Relaxed structures from a DFT study of the (112) twin boundary in MnP-type NiSi

They can include metastable forms and reference structures, such as a clean host or a free molecule. Learned potentials proposed many of the starting structures, and made any amorphous part.

One form of the boundary (48 Ni and 48 Si atoms), relaxed in r2SCAN:
96
Lattice="6.1081 0 0 2.4453 7.8958 0 0 0 23.9269" pbc="T T T"
Si 3.753 2.017 0.46
Ni 6.605 4.386 0.713
Ni 5.447 0.481 0.765
Si 4.059 7.587 0.884
Ni 1.478 1.944 1.237
Ni 2.642 5.876 1.236
Si 6.504 6.638 1.249
Si 4.362 4.375 1.524
Si 1.928 3.972 2.414
Ni 3.628 2.424 2.693
Si 5.892 1.67 2.776
Ni 4.793 6.376 2.787
Si 2.186 0.756 3.223
Ni 5.782 3.931 3.222
Ni 6.881 7.852 3.277
Si 2.522 6.389 3.491
Si 4.059 3.598 4.639
Ni 1.774 4.481 4.598
Si 6.172 6.002 4.594
Ni 0.457 0.529 4.651
Ni 2.478 2.082 5.235
Si 6.381 2.945 5.293
Ni 3.797 5.794 5.273
Si 4.379 0.858 5.404
Si 2.843 3.998 6.629
Ni 7.306 5.518 6.783
Ni 6.224 1.448 6.928
Si 5.185 6.247 6.944
Si 2.774 7.126 6.932
Ni 5.182 3.949 7.24
Ni 4.169 0 7.466
Si 2.417 1.546 7.479
Si 4.818 1.953 8.571
Si 6.924 4.282 8.743
Ni 4.364 7.474 8.707
Ni 3.099 3.453 8.784
Si 4.482 5.199 9.197
Ni 2.239 6.019 9.184
Ni 0.99 2.019 9.268
Si 6.649 7.505 9.662
Si 0.548 0 10.462
Ni 6.211 5.455 10.71
Ni 4.925 1.501 10.828
Si 2.669 2.272 10.809
Si 6.354 3.208 11.156
Ni 4.081 3.994 11.228
Ni 2.777 0.026 11.325
Si 2.364 5.532 11.452
Si 4.801 5.879 12.423
Ni 1.949 3.509 12.676
Ni 3.106 7.415 12.728
Si 4.495 0.308 12.848
Si 2.049 1.258 13.213
Ni 5.912 2.02 13.2
Ni 7.075 5.952 13.2
Si 4.192 3.521 13.488
Si 6.625 3.924 14.378
Ni 4.926 5.472 14.657
Si 2.661 6.226 14.739
Ni 3.76 1.52 14.75
Ni 1.673 0.044 15.241
Ni 2.771 3.964 15.185
Si 6.367 7.14 15.186
Si 6.032 1.507 15.455
Si 2.381 1.894 16.558
Ni 6.78 3.415 16.561
Si 4.494 4.298 16.602
Ni 8.096 7.367 16.614
Ni 4.757 2.102 17.236
Ni 6.076 5.814 17.199
Si 2.172 4.951 17.256
Si 4.174 7.038 17.368
Si 5.71 3.897 18.593
Ni 1.248 2.378 18.746
Si 5.779 0.77 18.896
Si 3.368 1.649 18.908
Ni 2.33 6.448 18.891
Ni 3.372 3.947 19.204
Ni 1.939 0 19.429
Si 6.136 6.35 19.443
Si 3.735 5.943 20.535
Ni 4.189 0.422 20.671
Si 1.63 3.614 20.706
Ni 5.454 4.442 20.748
Ni 6.315 1.876 21.147
Si 4.072 2.697 21.16
Ni 7.563 5.877 21.231
Si 1.905 0.391 21.626
Si 5.56 0 22.425
Ni 2.343 2.441 22.673
Si 5.884 5.624 22.772
Ni 3.628 6.395 22.791
Si 2.199 4.687 23.119
Ni 4.473 3.901 23.191
Ni 5.777 7.87 23.288
Si 6.19 2.363 23.416

One form of the boundary (48 Ni and 48 Si atoms), relaxed in r2SCAN:
96
Lattice="6.1081 0 0 2.4453 7.8958 0 0 0 23.9628" pbc="T T T"
Si 4.832 3.584 0.512
Ni 6.54 2.046 0.724
Ni 7.696 5.979 0.695
Si 2.693 1.262 0.818
Si 5.141 0.335 1.202
Ni 2.572 3.536 1.222
Ni 3.72 7.424 1.212
Si 5.45 5.936 1.541
Si 2.974 5.54 2.443
Ni 3.432 0.055 2.714
Si 6.94 3.27 2.707
Ni 4.72 4.077 2.779
Si 3.313 2.326 3.082
Ni 5.527 1.548 3.263
Ni 6.842 5.517 3.281
Si 3.564 7.863 3.463
Ni 1.57 2.016 4.505
Si 7.257 7.526 4.49
Ni 2.885 5.942 4.703
Si 5.177 5.268 4.902
Ni 3.747 3.418 5.109
Si 1.501 4.204 5.068
Ni 4.945 7.524 5.182
Si 5.612 1.922 5.591
Si 2.59 1.538 6.385
Ni 4.935 0.011 6.711
Ni 6.092 3.968 6.716
Si 3.877 4.684 6.967
Si 7.574 5.668 7.199
Ni 5.356 6.387 7.342
Si 3.508 7.817 7.328
Ni 4.236 2.457 7.433
Si 3.686 0.347 8.563
Ni 2.023 1.878 8.702
Ni 3.256 5.887 8.75
Si 5.936 2.717 8.853
Ni 5.965 0.431 9.234
Ni 7.294 4.431 9.235
Si 3.402 3.604 9.279
Si 5.527 5.912 9.551
Si 7.985 6.319 10.462
Si 1.583 0.699 10.747
Ni 5.136 3.903 10.766
Ni 6.277 7.814 10.797
Si 5.258 1.643 11.144
Ni 2.992 2.408 11.265
Ni 4.137 6.345 11.281
Si 1.294 3.951 11.493
Si 3.721 4.312 12.493
Ni 0.857 1.917 12.676
Ni 2.014 5.85 12.706
Si 5.86 6.634 12.799
Ni 4.833 0.472 13.193
Ni 5.981 4.359 13.203
Si 3.413 7.561 13.183
Si 3.103 1.96 13.523
Si 5.58 2.356 14.424
Si 1.614 4.626 14.688
Ni 5.121 7.84 14.695
Ni 3.833 3.819 14.761
Si 5.241 5.57 15.063
Ni 3.027 6.348 15.244
Ni 1.711 2.379 15.262
Si 4.99 0.033 15.444
Si 1.296 0.37 16.472
Ni 6.984 5.879 16.487
Ni 5.668 1.954 16.684
Si 3.376 2.628 16.883
Si 7.052 3.692 17.05
Ni 4.806 4.477 17.091
Ni 3.608 0.372 17.163
Si 2.941 5.974 17.573
Si 5.963 6.358 18.366
Ni 2.461 3.927 18.697
Ni 3.619 7.885 18.693
Si 4.677 3.212 18.949
Si 0.98 2.227 19.18
Si 5.045 0.079 19.309
Ni 3.197 1.509 19.324
Ni 4.317 5.438 19.415
Si 4.868 7.549 20.545
Ni 5.297 2.009 20.732
Ni 6.531 6.018 20.683
Si 2.617 5.179 20.834
Ni 1.259 3.465 21.217
Ni 2.588 7.465 21.215
Si 5.152 4.292 21.26
Si 3.027 1.984 21.533
Si 0.569 1.577 22.444
Ni 3.418 3.993 22.747
Si 6.97 7.196 22.728
Ni 2.277 0.082 22.778
Si 3.296 6.253 23.126
Ni 5.562 5.488 23.247
Ni 4.416 1.551 23.263
Si 7.259 3.945 23.475

One form of the boundary (106 Ni and 106 Si atoms), relaxed in r2SCAN:
212
Lattice="12.2163 0 0 2.4453 7.8958 0 0 0 26.6019" pbc="T T T"
Si 7.337 7.715 -0.001
Ni 1.651 2.212 0.211
Ni 7.757 2.209 0.212
Ni 2.938 6.189 0.232
Ni 9.042 6.18 0.214
Si 5.192 5.409 0.317
Si 11.292 5.396 0.295
Ni 3.78 3.69 0.739
Ni 9.884 3.673 0.728
Si 1.524 4.464 0.673
Si 7.625 4.458 0.677
Ni 5.083 7.669 0.747
Ni 11.177 7.66 0.73
Si 5.503 2.18 1.049
Si 11.605 2.165 1.018
Si 3.052 1.786 1.945
Si 9.144 1.77 1.936
Ni 10.887 0.282 2.241
Ni 5.914 4.197 2.221
Ni 12.026 4.177 2.199
Ni 4.776 0.295 2.257
Si 3.379 7.36 2.263
Si 9.468 7.385 2.259
Si 11.907 6.439 2.612
Ni 0.8 1.71 2.719
Ni 1.957 5.644 2.659
Ni 8.082 5.624 2.657
Si 5.849 6.467 2.68
Ni 6.867 1.738 2.796
Si 3.649 4.123 3.028
Si 9.785 4.133 3.006
Si 7.25 3.745 4.007
Si 13.365 3.766 3.987
Ni 4.123 6.154 4.112
Ni 10.191 6.174 4.13
Ni 2.871 2.227 4.182
Ni 9.059 2.233 4.169
Si 11.336 1.52 4.301
Si 5.119 1.496 4.429
Ni 12.323 7.547 4.607
Si 1.486 0.457 4.665
Si 7.521 0.483 4.656
Ni 6.147 7.619 4.726
Ni 4.962 3.763 4.801
Ni 11.116 3.793 4.784
Si 1.965 6.145 4.899
Si 7.929 6.139 4.872
Ni 5.843 0.132 6.151
Ni 11.812 0.189 6.151
Si 9.364 1.158 6.151
Ni 1.017 2.154 6.151
Si 3.096 3.435 6.151
Si 9.214 3.584 6.151
Ni 7.112 4.42 6.151
Ni 13.251 4.508 6.151
Si 5.203 5.792 6.151
Si 11.279 5.781 6.151
Si 1.965 6.145 7.402
Si 7.929 6.139 7.43
Ni 4.962 3.763 7.5
Ni 11.116 3.793 7.518
Si 1.486 0.457 7.636
Si 7.521 0.483 7.646
Ni 6.147 7.619 7.576
Ni 12.323 7.547 7.695
Si 5.119 1.496 7.873
Si 11.336 1.52 8.001
Ni 2.871 2.227 8.119
Ni 9.059 2.233 8.133
Ni 4.123 6.154 8.189
Ni 10.191 6.174 8.172
Si 7.25 3.745 8.295
Si 13.365 3.766 8.315
Si 3.649 4.123 9.274
Si 9.785 4.133 9.295
Ni 6.867 1.738 9.506
Ni 0.8 1.71 9.583
Ni 1.957 5.644 9.642
Ni 8.082 5.624 9.645
Si 5.849 6.467 9.622
Si 11.907 6.439 9.69
Ni 4.776 0.295 10.044
Si 3.379 7.36 10.039
Si 9.468 7.385 10.043
Ni 10.887 0.282 10.061
Ni 5.914 4.197 10.08
Ni 12.026 4.177 10.102
Si 3.052 1.786 10.356
Si 9.144 1.77 10.365
Si 5.503 2.18 11.253
Si 11.605 2.165 11.283
Ni 3.78 3.69 11.563
Ni 9.884 3.673 11.574
Si 1.524 4.464 11.629
Si 7.625 4.458 11.625
Ni 5.083 7.669 11.555
Ni 11.177 7.66 11.572
Si 5.192 5.409 11.985
Si 11.292 5.396 12.007
Ni 1.651 2.212 12.09
Ni 7.757 2.209 12.09
Ni 2.938 6.189 12.07
Ni 9.042 6.18 12.088
Si 7.337 7.715 12.303
Si 13.437 7.712 12.319
Si 1.224 0.184 13.284
Si 7.325 0.18 13.3
Ni 5.62 1.715 13.515
Ni 11.723 1.707 13.533
Ni 6.905 5.686 13.513
Ni 13.01 5.684 13.512
Si 3.369 2.5 13.596
Si 9.469 2.486 13.618
Ni 3.485 0.235 14.031
Ni 9.578 0.227 14.048
Si 7.037 3.438 13.978
Si 13.137 3.431 13.974
Ni 4.777 4.223 14.029
Ni 10.882 4.206 14.04
Si 3.056 5.731 14.319
Si 9.158 5.716 14.35
Si 5.517 6.126 15.237
Si 11.61 6.11 15.246
Ni 2.635 3.718 15.5
Ni 8.748 3.699 15.522
Ni 3.775 7.614 15.542
Si 5.194 0.511 15.56
Si 11.283 0.535 15.564
Ni 9.885 7.6 15.558
Si 2.755 1.457 15.913
Si 8.812 1.429 15.981
Ni 6.579 2.271 15.958
Ni 12.704 2.252 15.96
Ni 13.861 6.186 16.019
Ni 7.794 6.157 16.097
Si 4.876 3.763 16.307
Si 11.013 3.773 16.328
Si 1.297 4.129 17.288
Si 7.412 4.151 17.308
Ni 4.47 1.722 17.431
Ni 10.539 1.741 17.413
Ni 5.602 5.663 17.47
Ni 11.791 5.669 17.483
Si 3.325 6.375 17.602
Si 9.543 6.4 17.73
Ni 2.339 0.349 17.908
Ni 8.514 0.277 18.027
Si 7.141 7.413 17.957
Si 13.175 7.438 17.966
Ni 3.546 4.103 18.085
Ni 9.699 4.133 18.102
Si 6.733 1.757 18.173
Si 12.696 1.75 18.2
Si 3.382 2.115 19.452
Si 9.459 2.103 19.452
Ni 1.411 3.388 19.452
Ni 7.549 3.475 19.452
Si 5.447 4.311 19.452
Si 11.565 4.461 19.452
Ni 13.645 5.742 19.452
Si 5.298 6.737 19.452
Ni 2.849 7.706 19.452
Ni 8.819 7.764 19.452
Si 6.733 1.757 20.731
Si 12.696 1.75 20.703
Ni 3.546 4.103 20.819
Ni 9.699 4.133 20.801
Ni 8.514 0.277 20.877
Si 7.141 7.413 20.947
Si 13.175 7.438 20.937
Ni 2.339 0.349 20.996
Si 9.543 6.4 21.174
Si 3.325 6.375 21.302
Ni 5.602 5.663 21.434
Ni 11.791 5.669 21.42
Ni 4.47 1.722 21.473
Ni 10.539 1.741 21.49
Si 1.297 4.129 21.616
Si 7.412 4.151 21.596
Si 4.876 3.763 22.596
Si 11.013 3.773 22.575
Ni 7.794 6.157 22.807
Si 8.812 1.429 22.923
Ni 6.579 2.271 22.946
Ni 12.704 2.252 22.943
Ni 13.861 6.186 22.884
Si 2.755 1.457 22.99
Si 5.194 0.511 23.344
Si 11.283 0.535 23.34
Ni 9.885 7.6 23.345
Ni 2.635 3.718 23.403
Ni 8.748 3.699 23.381
Ni 3.775 7.614 23.362
Si 5.517 6.126 23.666
Si 11.61 6.11 23.657
Si 3.056 5.731 24.584
Si 9.158 5.716 24.554
Ni 3.485 0.235 24.873
Ni 9.578 0.227 24.856
Si 7.037 3.438 24.926
Si 13.137 3.431 24.93
Ni 4.777 4.223 24.875
Ni 10.882 4.206 24.864
Si 3.369 2.5 25.308
Si 9.469 2.486 25.286
Ni 5.62 1.715 25.389
Ni 11.723 1.707 25.371
Ni 6.905 5.686 25.391
Ni 13.01 5.684 25.391
Si 1.224 0.184 25.62
Si 7.325 0.18 25.604
Si 13.437 7.712 26.585

One form of the boundary (48 Ni and 48 Si atoms), relaxed in r2SCAN:
96
Lattice="6.1081 0 0 2.4453 7.8958 0 0 0 23.9626" pbc="T T T"
Si 6.053 7.533 0.543
Ni 6.472 2.032 0.726
Si 3.914 5.211 0.848
Ni 7.761 5.995 0.755
Ni 2.496 3.477 1.242
Si 6.362 4.284 1.233
Ni 3.793 7.485 1.253
Si 4.226 1.989 1.572
Si 1.75 1.594 2.474
Ni 4.653 4.005 2.745
Si 8.161 7.219 2.738
Ni 3.496 0.13 2.81
Si 4.534 6.276 3.113
Ni 5.618 1.571 3.312
Ni 6.748 5.497 3.294
Si 2.339 3.916 3.494
Si 6.033 3.579 4.521
Ni 2.791 5.965 4.536
Ni 1.661 1.996 4.734
Si 3.953 1.322 4.933
Si 0.278 0.257 5.099
Ni 4.969 7.367 5.14
Ni 3.721 3.578 5.213
Si 6.834 5.871 5.622
Si 3.812 5.488 6.417
Ni 4.87 0.021 6.746
Ni 6.16 3.959 6.743
Si 2.655 0.736 6.999
Si 6.353 1.72 7.229
Ni 4.135 2.439 7.373
Si 2.287 3.869 7.359
Ni 5.46 6.405 7.464
Si 4.91 4.295 8.593
Ni 3.247 5.826 8.733
Ni 2.035 1.939 8.782
Si 7.16 6.665 8.884
Ni 6.073 0.483 9.266
Ni 7.19 4.379 9.264
Si 4.626 7.551 9.31
Si 4.306 1.964 9.582
Si 6.764 2.371 10.493
Ni 5.055 3.866 10.827
Si 2.807 4.646 10.778
Ni 6.36 7.85 10.797
Si 6.482 5.59 11.175
Ni 2.916 2.396 11.312
Ni 4.216 6.355 11.296
Si 0.073 0.002 11.524
Si 2.5 0.363 12.524
Ni 0.793 1.901 12.737
Ni 2.081 5.863 12.708
Si 4.639 2.685 12.83
Ni 4.76 0.41 13.234
Si 2.192 3.612 13.214
Ni 6.057 4.419 13.224
Si 4.327 5.907 13.554
Si 6.804 6.302 14.455
Si 0.393 0.677 14.719
Ni 3.901 3.891 14.726
Ni 5.057 7.766 14.792
Si 4.019 1.62 15.094
Ni 1.805 2.399 15.275
Ni 2.935 6.325 15.293
Si 6.214 3.98 15.475
Ni 5.762 1.931 16.517
Si 2.521 4.316 16.503
Ni 6.892 5.9 16.716
Si 4.6 6.574 16.914
Ni 3.584 0.529 17.121
Si 8.276 7.639 17.08
Ni 4.832 4.318 17.195
Si 1.719 2.025 17.603
Si 4.742 2.408 18.398
Ni 2.393 3.937 18.724
Ni 3.683 7.875 18.728
Si 5.899 7.16 18.98
Si 2.201 6.175 19.211
Si 6.266 4.027 19.34
Ni 3.094 1.491 19.445
Ni 4.418 5.457 19.354
Si 3.644 3.601 20.575
Ni 5.307 2.07 20.715
Ni 6.518 5.957 20.763
Si 1.394 1.231 20.865
Ni 1.364 3.517 21.246
Ni 2.48 7.413 21.247
Si 3.928 0.345 21.291
Si 4.248 5.932 21.563
Si 1.79 5.525 22.475
Ni 2.194 0.046 22.778
Si 5.746 3.25 22.759
Ni 3.498 4.03 22.809
Si 2.072 2.306 23.157
Ni 4.338 1.541 23.278
Ni 5.637 5.499 23.293
Si 8.481 7.894 23.505

One form of the boundary (48 Ni and 48 Si atoms), relaxed in r2SCAN:
96
Lattice="6.1081 0 0 2.4453 7.8958 0 0 0 23.9313" pbc="T T T"
Si 4.596 3.767 0.712
Ni 6.29 2.218 0.937
Ni 7.452 6.16 0.94
Si 2.445 1.45 1.033
Si 4.888 0.512 1.424
Ni 2.335 3.719 1.436
Ni 3.478 7.618 1.434
Si 5.194 6.121 1.758
Si 2.73 5.742 2.696
Ni 3.169 0.239 2.943
Si 6.694 3.449 2.901
Ni 4.489 4.257 2.969
Si 3.075 2.517 3.293
Ni 5.289 1.73 3.459
Ni 6.579 5.7 3.501
Si 0.881 0.175 3.688
Ni 1.361 2.238 4.769
Si 6.897 7.69 4.777
Si 4.837 5.518 5.044
Ni 2.586 6.232 4.957
Si 7.435 4.422 5.183
Ni 3.563 3.56 5.328
Ni 4.647 7.747 5.487
Si 5.441 1.906 5.729
Si 2.387 1.906 6.682
Ni 7.701 7.747 6.923
Ni 6.617 3.56 7.082
Si 4.381 4.422 7.228
Si 1.783 5.518 7.367
Ni 5.64 6.232 7.454
Ni 4.415 2.238 7.641
Si 3.843 7.69 7.634
Si 3.935 0.175 8.723
Ni 3.525 5.7 8.909
Ni 2.235 1.73 8.951
Si 6.129 2.517 9.117
Ni 1.435 4.257 9.442
Ni 0.114 0.239 9.467
Si 3.64 3.449 9.51
Si 5.784 5.742 9.714
Si 2.14 6.121 10.652
Si 1.834 0.512 10.987
Ni 5.39 3.719 10.974
Ni 6.532 7.618 10.976
Si 5.499 1.45 11.377
Ni 3.236 2.218 11.474
Ni 4.398 6.16 11.47
Si 1.542 3.767 11.698
Si 3.957 4.128 12.678
Ni 1.101 1.736 12.906
Ni 2.263 5.678 12.902
Si 6.109 6.446 12.999
Ni 5.075 0.278 13.4
Ni 6.218 4.177 13.402
Si 3.665 7.384 13.389
Si 3.359 1.775 13.724
Si 5.824 2.154 14.662
Ni 4.064 3.639 14.934
Si 1.859 4.447 14.866
Ni 5.385 7.657 14.909
Si 5.478 5.379 15.259
Ni 3.264 6.166 15.425
Ni 1.974 2.196 15.467
Si 7.672 7.721 15.653
Si 1.656 0.206 16.742
Ni 7.193 5.658 16.735
Ni 5.968 1.664 16.923
Si 3.716 2.378 17.009
Si 1.118 3.474 17.148
Ni 4.991 4.336 17.294
Ni 3.907 0.148 17.453
Si 3.113 5.989 17.694
Si 6.167 5.989 18.647
Ni 0.853 0.148 18.889
Ni 1.937 4.336 19.048
Si 4.172 3.474 19.193
Si 6.77 2.378 19.332
Ni 2.914 1.664 19.419
Si 4.71 0.206 19.599
Ni 4.138 5.658 19.607
Si 4.618 7.721 20.688
Ni 5.028 2.196 20.875
Ni 6.318 6.166 20.917
Si 2.424 5.379 21.083
Ni 7.118 3.639 21.407
Ni 8.439 7.657 21.433
Si 4.913 4.447 21.475
Si 2.77 2.154 21.68
Si 6.413 1.775 22.618
Ni 2.021 0.278 22.942
Ni 3.164 4.177 22.94
Si 6.719 7.384 22.952
Si 3.055 6.446 23.343
Ni 4.155 1.736 23.436
Ni 5.317 5.678 23.439
Si 7.011 4.128 23.664

The cleaved cell (48 Ni and 48 Si atoms), relaxed in r2SCAN:
96
Lattice="6.1081 0 0 2.4453 7.8958 0 0 0 36.9313" pbc="T T F"
Si 0.507 1.518 7.103
Si 4.23 4.398 7.384
Ni 7.907 7.523 7.435
Ni 6.422 3.682 7.46
Si 1.932 5.264 7.52
Ni 4.504 2.105 7.943
Ni 5.777 6.036 7.894
Si 4.027 7.486 7.991
Si 3.883 0.138 8.898
Ni 2.155 1.675 9.107
Ni 3.567 5.657 9.325
Si 6.127 2.555 9.431
Si 3.58 3.373 9.649
Ni 1.402 4.283 9.73
Ni 0.128 0.271 9.79
Si 5.791 5.765 10.102
Si 2.126 6.164 10.962
Ni 5.292 3.743 11.226
Ni 6.49 7.673 11.237
Si 1.819 0.554 11.26
Si 5.47 1.482 11.667
Ni 3.203 2.263 11.748
Ni 4.375 6.192 11.814
Si 1.476 3.8 11.982
Si 3.899 4.157 12.963
Ni 1.071 1.778 13.2
Ni 2.226 5.711 13.215
Si 6.085 6.505 13.296
Ni 5.035 0.331 13.691
Ni 6.159 4.23 13.683
Si 3.626 7.426 13.68
Si 3.318 1.822 14.013
Si 5.788 2.211 14.944
Ni 4.02 3.689 15.225
Si 1.805 4.496 15.165
Ni 5.344 7.712 15.207
Si 5.427 5.432 15.55
Ni 3.216 6.219 15.72
Ni 1.937 2.247 15.764
Si 7.627 7.779 15.947
Si 1.608 0.259 17.036
Ni 7.14 5.713 17.027
Ni 5.919 1.723 17.206
Si 3.672 2.431 17.31
Si 7.18 3.529 17.439
Ni 4.943 4.386 17.588
Ni 3.861 0.203 17.747
Si 3.057 6.05 17.992
Si 6.111 6.05 18.939
Ni 0.807 0.203 19.184
Ni 1.889 4.386 19.343
Si 4.125 3.529 19.492
Si 6.726 2.431 19.621
Ni 2.865 1.723 19.725
Si 4.662 0.259 19.895
Ni 4.086 5.713 19.904
Si 4.573 7.779 20.985
Ni 4.991 2.247 21.167
Ni 6.27 6.219 21.212
Si 2.373 5.432 21.381
Ni 7.074 3.689 21.706
Ni 8.398 7.712 21.724
Si 4.86 4.496 21.767
Si 2.734 2.211 21.987
Si 6.373 1.822 22.918
Ni 1.981 0.331 23.241
Ni 3.105 4.23 23.249
Si 6.68 7.426 23.251
Si 3.031 6.505 23.635
Ni 4.125 1.778 23.731
Ni 5.28 5.711 23.716
Si 6.953 4.157 23.968
Si 4.53 3.8 24.949
Ni 7.429 6.192 25.117
Ni 6.257 2.263 25.183
Si 2.416 1.482 25.264
Si 4.873 0.554 25.671
Ni 2.238 3.743 25.706
Ni 3.436 7.673 25.694
Si 5.18 6.164 25.969
Si 2.737 5.765 26.83
Ni 3.182 0.271 27.142
Ni 4.456 4.283 27.201
Si 6.634 3.373 27.283
Si 3.073 2.555 27.5
Ni 6.621 5.657 27.606
Ni 5.209 1.675 27.825
Si 0.829 0.138 28.033
Si 7.081 7.486 28.94
Ni 1.45 2.105 28.989
Ni 2.723 6.036 29.037
Si 4.986 5.264 29.411
Ni 3.368 3.682 29.471
Si 7.284 4.398 29.547
Ni 4.853 7.523 29.496
Si 3.561 1.518 29.828
